Relaxed surfaces of Zr4Zn2O (Fd-3m)

Miller indices refer to the conventional cell with roughly a = 12.4 Å. A slab's termination, or an adsorbate's site, needn't be the most stable one. Unless it was free, the lattice is the bulk crystal's, which may come from another functional.

A (311) slab (12 O, 24 Zn and 48 Zr atoms), relaxed in r2SCAN with the first 31 atoms held:
84
Lattice="8.7912 0 0 -4.3956 14.5786 0 0 0 27.3132" pbc="T T F"
Zr 0.575 0.805 11.472
Zr 3.821 0.805 11.472
Zn 2.198 5.596 11.534
Zn 6.593 5.227 12.316
Zr -0.575 10.082 12.409
Zr 4.971 10.082 12.409
Zr 2.198 8.268 12.453
Zn 0.611 13.069 12.577
Zn 3.785 13.069 12.577
Zr -2.198 12.937 12.856
O 2.198 0.663 13.123
Zr 6.593 0.663 13.123
O 0 7.952 13.123
O 4.396 7.952 13.123
Zr 2.198 2.967 13.39
Zn -0.611 2.835 13.669
Zn 5.007 2.835 13.669
Zr 0.575 5.821 13.837
Zr 3.821 5.821 13.837
Zr -2.198 7.636 13.793
Zn 2.198 10.677 13.93
Zn -2.198 10.308 14.711
Zr 0.575 0.52 14.774
Zr 3.821 0.52 14.774
O 2.198 4.639 14.997
Zr 6.593 4.639 14.997
Zr 0 11.928 14.997
Zr 4.396 11.928 14.997
Zr 0.575 8.757 15.221
Zr 3.821 8.757 15.221
Zn 2.198 13.547 15.283
O 6.593 3.157 7.968
Zr -0.597 2.096 8.759
Zr 4.992 2.096 8.759
Zn 0.928 4.927 8.827
Zn 3.467 4.927 8.827
Zr 2.198 0.083 8.962
Zr 6.593 4.904 9.244
O -0.007 14.509 9.403
O 4.403 14.509 9.403
Zr 2.198 7.361 9.468
O 6.593 7.139 9.652
Zn 2.198 2.702 9.764
Zr -2.198 9.36 9.766
Zn 0.608 9.552 9.843
Zn 3.787 9.552 9.843
Zr 2.198 14.203 10.046
Zr -0.603 12.411 10.115
Zr 4.999 12.411 10.115
Zn 6.593 2.335 11.012
Zr -0.51 7.123 10.999
Zr 4.906 7.123 10.999
Zr 0.049 3.93 11.204
Zr 4.347 3.93 11.204
O -2.198 11.201 11.211
Zr 2.198 11.277 11.2
Zr 6.593 1.667 16.145
Zr 0.597 3.482 16.198
Zr 3.798 3.482 16.198
Zn -2.198 13.095 16.156
Zn -0.617 6.442 16.357
Zn 5.013 6.442 16.357
Zr 2.198 6.342 16.518
O -0.026 1.34 16.803
O 4.422 1.34 16.803
O 2.198 8.631 16.869
Zr -2.198 8.697 16.851
Zr 2.198 10.929 17.029
Zr 2.198 1.005 17.401
Zn -0.639 10.98 17.647
Zn 5.034 10.98 17.647
Zr 0.529 13.796 17.562
Zr 3.867 13.796 17.562
Zn 6.593 4.069 17.792
Zr 0.515 8.312 18.364
Zr 3.881 8.312 18.364
Zn 6.593 6.605 18.581
Zr 0.263 5.248 18.714
Zr 4.132 5.248 18.714
Zr -0.526 2.019 18.826
Zr 4.921 2.019 18.826
Zn 2.198 3.319 18.81
Zr -2.198 12.997 18.867
Zn 2.198 6.835 20.02
